Relaxed surfaces of PtPdSe2 (P42/m)

Miller indices refer to the conventional cell with roughly a = 6.7 Å, c = 6.9 Å. A slab's termination, or an adsorbate's site, needn't be the most stable one. Unless it was free, the lattice is the bulk crystal's, which may come from another functional.

A (001) slab (16 Pd, 16 Pt and 32 Se atoms), relaxed in r2SCAN:
64
Lattice="6.7787 0 0 0 13.5575 0 0 0 28.1589" pbc="T T F"
Se 6.198 11.282 7.511
Se 4.596 7.756 8.648
Pt 1.497 10.893 8.598
Pd 4.747 12.868 8.568
Se 4.768 1.735 8.749
Se 1.635 2.729 8.784
Pt 4.626 10.145 8.822
Se 5.236 4.658 8.946
Se 1.937 5.214 8.876
Se 2.22 13.069 8.947
Se 1.368 8.512 8.977
Pd 6.657 6.581 9.175
Pd 0.106 0.832 9.34
Pd 6.703 3.433 10.516
Pt 3.199 2.08 10.598
Pt 3.18 8.292 10.606
Pd 6.592 9.737 10.576
Pt 3.357 11.608 10.609
Pt 3.533 5.027 10.684
Se 5.362 11.299 12.041
Se 1.241 2.104 12.133
Se 5.422 4.661 12.221
Se 1.318 8.793 12.205
Pd 6.669 13.495 12.181
Se 4.607 1.32 12.45
Pd 6.75 6.73 12.358
Se 1.965 12.199 12.479
Se 2.035 5.424 12.558
Se 4.668 8.014 12.55
Pd 3.314 13.519 14.01
Pt 4.983 3.135 14.095
Pt 1.665 3.552 14.094
Pd 3.314 6.74 14.149
Pt 4.983 9.914 14.064
Pt 1.665 10.331 14.065
Se 4.668 1.236 15.609
Se 2.035 12.202 15.601
Se 1.965 5.42 15.68
Se 4.607 8.098 15.709
Pd 6.75 13.509 15.801
Se 5.422 11.44 15.937
Se 1.318 2.014 15.954
Pd 6.669 6.716 15.977
Se 1.241 8.883 16.026
Se 5.362 4.52 16.118
Pt 3.533 11.805 17.475
Pt 3.18 1.513 17.553
Pd 6.592 2.958 17.583
Pt 3.357 4.829 17.55
Pt 3.199 8.859 17.561
Pd 6.703 10.211 17.642
Pd 0.106 7.611 18.819
Pd 6.657 13.36 18.983
Se 1.368 1.733 19.182
Se 2.22 6.291 19.212
Se 5.236 11.437 19.213
Pt 4.626 3.366 19.337
Se 1.937 11.993 19.283
Se 4.768 8.514 19.41
Se 1.635 9.508 19.375
Se 4.596 0.978 19.511
Pt 1.497 4.114 19.561
Pd 4.747 6.089 19.591
Se 6.198 4.503 20.648

A (001) slab (16 Pd, 16 Pt and 32 Se atoms), relaxed in r2SCAN with the first 22 atoms held:
64
Lattice="6.7787 0 0 0 13.5575 0 0 0 28.0083" pbc="T T F"
Pd 3.389 0 12.345
Pt 5.004 3.191 12.345
Pt 1.775 3.588 12.345
Pd 3.389 6.779 12.345
Pt 5.004 9.969 12.345
Pt 1.775 10.367 12.345
Se 4.691 1.329 13.929
Se 2.088 5.45 13.929
Se 4.691 8.108 13.929
Se 2.088 12.228 13.929
Pd 0 0 14.079
Pd 0 6.779 14.079
Se 1.329 2.088 14.23
Se 5.45 4.691 14.23
Se 1.329 8.866 14.23
Se 5.45 11.47 14.23
Pt 3.191 1.775 15.814
Pd 0 3.389 15.814
Pt 3.588 5.004 15.814
Pt 3.191 8.553 15.814
Pd 0 10.168 15.814
Pt 3.588 11.783 15.814
Se 1.151 1.672 7.335
Se 5.633 5.111 7.337
Se 1.237 8.544 7.288
Se 5.549 11.803 7.29
Pd 5.951 0.466 8.089
Pd 0.83 6.324 8.09
Pd 0.001 3.39 8.793
Pd 0.002 10.17 8.805
Pt 2.979 1.423 8.951
Pt 3.802 5.36 8.951
Pt 2.89 8.029 8.985
Pt 3.89 12.307 8.984
Se 1.248 2.113 10.482
Se 5.53 4.665 10.481
Se 1.196 8.889 10.504
Se 5.581 11.447 10.503
Se 4.664 8.118 10.73
Se 2.115 12.218 10.728
Pd 0.024 0.007 10.75
Se 4.676 1.355 10.758
Se 2.102 5.424 10.756
Pd 6.755 6.771 10.751
Se 1.322 2.06 17.365
Se 5.465 4.712 17.419
Se 1.321 8.838 17.365
Se 5.466 11.491 17.419
Pd 0.038 6.761 17.477
Pd 0.039 13.54 17.476
Se 4.805 1.387 17.607
Se 4.805 8.165 17.607
Se 2.056 5.396 17.731
Se 2.058 12.176 17.732
Pt 4.755 3.222 19.239
Pt 2.074 3.41 19.195
Pd 3.884 6.545 19.157
Pt 4.755 10 19.238
Pt 2.074 10.189 19.195
Pd 3.885 13.325 19.158
Se 3.29 1.691 20.533
Se 3.289 8.468 20.532
Se 3.509 4.745 20.758
Se 3.51 11.524 20.758

A (100) slab (16 Pd, 16 Pt and 32 Se atoms), relaxed in r2SCAN with the first 26 atoms held:
64
Lattice="6.7787 0 0 0 13.8789 0 0 0 27.8375" pbc="T T F"
Se 1.329 1.885 11.831
Se 1.329 5.054 11.831
Se 1.329 8.825 11.831
Se 1.329 11.993 11.831
Pt 3.191 3.47 12.144
Pt 3.191 10.409 12.144
Se 4.691 1.584 12.59
Se 4.691 5.355 12.59
Se 4.691 8.524 12.59
Se 4.691 12.295 12.59
Pd 3.389 0 13.919
Pd 0 1.735 13.919
Pd 0 5.205 13.919
Pd 3.389 6.939 13.919
Pd 0 8.674 13.919
Pd 0 12.144 13.919
Se 2.088 1.584 15.248
Se 2.088 5.355 15.248
Se 2.088 8.524 15.248
Se 2.088 12.295 15.248
Pt 3.588 3.47 15.693
Pt 3.588 10.409 15.693
Se 5.45 1.885 16.006
Se 5.45 5.054 16.006
Se 5.45 8.825 16.006
Se 5.45 11.993 16.006
Pd 4.021 0 8.025
Pd 3.881 6.94 8.113
Pd 0.102 0.001 8.311
Se 2.197 1.567 8.397
Se 2.197 12.312 8.397
Se 2.1 5.35 8.47
Se 2.1 8.529 8.47
Pt 3.581 3.525 9.026
Pt 3.581 10.354 9.026
Se 5.452 5.132 9.113
Se 5.452 8.747 9.114
Se 5.428 1.856 9.178
Se 5.428 12.023 9.177
Pt 1.925 0 10.331
Pt 1.753 6.94 10.322
Pd 0.053 3.473 10.446
Pd 0.053 10.406 10.446
Pt 5.031 6.939 10.744
Pt 4.96 0 10.771
Pt 1.8 0.001 17.125
Pt 1.842 6.941 17.128
Pd 0.138 3.461 17.188
Pd 0.139 10.42 17.188
Pt 4.717 6.938 17.487
Pt 4.95 0 17.551
Se 1.32 1.855 18.68
Se 1.354 5.034 18.67
Se 1.356 8.849 18.67
Se 1.324 12.027 18.681
Pt 3.25 3.369 18.989
Pt 3.252 10.509 18.99
Pd 6.622 6.944 19.348
Se 4.658 12.367 19.449
Se 4.649 1.506 19.451
Se 4.441 5.479 19.496
Se 4.44 8.395 19.498
Pd 5.917 3.563 19.634
Pd 5.921 10.307 19.635

A (121) slab (16 Pd, 16 Pt and 32 Se atoms), relaxed in r2SCAN:
64
Lattice="9.7009 0 0 0.2272 11.8325 0 0 0 24.927" pbc="T T F"
Se 5.272 8.53 7.221
Se 9.411 2.849 7.395
Se 2.75 10.742 7.825
Pd 1.255 1.038 7.933
Pt 3.657 7.039 8.139
Se 7.221 5.503 8.154
Pd 7.306 2.012 8.271
Pd 7.433 7.979 8.261
Se 7.635 10.465 8.408
Pt 5.155 10.657 8.401
Pt 9.625 5.047 8.47
Se 2.348 4.991 8.647
Pt 1.578 8.941 8.913
Se 5.217 1.121 9.237
Pd 3.635 2.986 9.166
Se 9.505 7.32 9.389
Se 0.353 0.663 10.087
Se 4.725 6.922 10.221
Pd 6.255 5.03 10.369
Se 7.535 2.929 10.474
Pt 8.608 10.815 10.633
Pt 0.201 2.911 11.02
Pd 2.643 5.973 10.983
Pt 4.937 9.181 11.041
Se 2.502 9.507 11.025
Pd 2.46 0.092 11.139
Se 2.617 2.512 11.296
Pt 6.23 1.109 11.487
Pd 8.681 7.005 11.723
Se 7.297 9.058 11.654
Se 0.565 5.129 11.989
Se 4.785 11.329 12.231
Se 5.37 4.569 12.696
Se 9.591 10.769 12.938
Pd 1.474 8.893 13.204
Se 2.858 6.84 13.273
Pt 3.698 2.956 13.44
Se 7.311 1.554 13.631
Pd 7.468 3.973 13.788
Pt 0.027 1.154 13.907
Se 7.653 6.39 13.902
Pt 5.218 6.716 13.886
Pd 7.512 9.925 13.944
Pt 1.548 5.083 14.294
Se 2.393 1.137 14.453
Pd 3.9 10.868 14.558
Se 5.431 8.976 14.706
Se 9.576 3.403 14.839
Se 0.65 8.578 15.538
Se 4.712 2.945 15.69
Pd 6.293 1.079 15.761
Pt 8.577 6.957 16.014
Se 7.808 10.907 16.28
Pt 5.001 5.24 16.526
Se 2.52 5.433 16.519
Pt 0.531 10.851 16.457
Pd 2.622 2.054 16.656
Pd 2.722 7.918 16.666
Pt 6.498 8.859 16.788
Se 2.934 10.395 16.773
Pd 8.673 3.027 16.994
Se 7.405 5.156 17.102
Se 0.517 1.217 17.532
Se 4.884 7.368 17.706

A (110) slab (12 Pd, 12 Pt and 24 Se atoms), relaxed in r2SCAN with the first 22 atoms held:
48
Lattice="6.9394 0 0 0 9.5866 0 0 0 28.6599" pbc="T T F"
Se 1.584 0.536 11.914
Se 5.355 0.536 11.914
Pd 0 2.397 11.933
Pd 3.47 7.19 11.933
Se 1.584 4.257 11.953
Se 5.355 4.257 11.953
Pt 0 5.795 13.048
Pt 3.47 3.511 13.329
Se 1.885 7.171 13.794
Se 5.054 7.171 13.794
Pd 1.735 0 14.33
Pd 5.205 0 14.33
Se 1.885 2.416 14.866
Se 5.054 2.416 14.866
Pt 3.47 6.076 15.331
Pt 0 3.792 15.612
Pd 3.47 2.397 16.727
Se 1.584 5.33 16.707
Se 5.355 5.33 16.707
Pd 0 7.19 16.727
Se 1.584 9.05 16.746
Se 5.355 9.05 16.746
Se 1.785 9.242 7.096
Se 5.155 9.242 7.096
Pd 3.47 1.389 7.503
Pt 0 0.828 8.35
Pt 3.47 8.146 8.524
Se 1.809 2.372 9.015
Se 5.13 2.372 9.015
Pd 1.584 4.765 9.605
Pd 5.355 4.765 9.605
Se 1.843 7.154 10.059
Se 5.097 7.154 10.059
Pt 3.47 1.349 10.565
Pt 0 8.589 10.785
Pt 0 1.029 17.753
Pt 3.47 8.302 18.233
Se 1.814 2.453 18.627
Se 5.125 2.453 18.627
Pd 1.554 4.885 19.055
Pd 5.385 4.885 19.055
Se 1.873 7.172 19.746
Se 5.067 7.172 19.746
Pt 3.47 1.248 20.05
Pt 0 8.591 20.343
Pd 0 2.007 20.461
Se 1.627 0.531 21.477
Se 5.312 0.531 21.477

A (120) slab (16 Pd, 16 Pt and 32 Se atoms), relaxed in r2SCAN with the first 28 atoms held:
64
Lattice="6.9394 0 0 0 15.1577 0 0 0 25.8617" pbc="T T F"
Pt 0 12.143 10.716
Se 1.885 0.255 11.117
Se 5.054 0.255 11.117
Se 1.584 8.525 11.432
Se 5.355 8.525 11.432
Pt 3.47 2.06 11.67
Pd 1.735 6.063 11.687
Pd 5.205 6.063 11.687
Pt 3.47 10.066 11.705
Pd 3.47 13.642 11.687
Se 1.584 3.601 11.942
Se 5.355 3.601 11.942
Se 1.885 11.871 12.257
Se 5.054 11.871 12.257
Pt 0 15.14 12.659
Pd 0 9.095 13.203
Pt 0 3.049 13.748
Se 1.885 6.318 14.149
Se 5.054 6.318 14.149
Se 1.584 14.588 14.464
Se 5.355 14.588 14.464
Pt 3.47 0.971 14.736
Pd 3.47 4.547 14.719
Pt 3.47 8.123 14.702
Pd 1.735 12.126 14.719
Pd 5.205 12.126 14.719
Se 1.584 9.665 14.974
Se 5.355 9.665 14.974
Pd 0 11.244 7.771
Se 1.786 9.405 7.898
Se 5.154 9.405 7.898
Se 1.638 2.307 8.346
Se 5.302 2.307 8.346
Pt 0 6.616 8.415
Pd 3.47 7.523 8.453
Pt 3.47 11.018 8.718
Pt 3.47 3.793 8.801
Pd 1.869 15.117 8.753
Pd 5.07 15.117 8.753
Se 1.646 12.638 8.909
Se 5.293 12.638 8.909
Se 1.99 5.757 9.259
Se 4.949 5.757 9.259
Pt 0 9.044 9.607
Pd 0 2.976 10.087
Se 1.903 2.775 15.189
Se 5.036 2.775 15.189
Pt 0 6.163 15.789
Pd 0 0.096 16.312
Pt 0 9.032 16.76
Se 1.95 12.427 17.151
Se 4.989 12.427 17.151
Pd 1.94 3.145 17.525
Pd 4.999 3.145 17.525
Se 1.631 5.581 17.545
Se 5.308 5.581 17.545
Pt 3.47 7.177 17.623
Pt 3.47 14.426 17.587
Pd 3.47 10.631 17.86
Se 1.653 0.783 18.037
Se 5.287 0.783 18.037
Pt 0 11.395 17.988
Se 1.811 8.843 18.44
Se 5.128 8.843 18.44
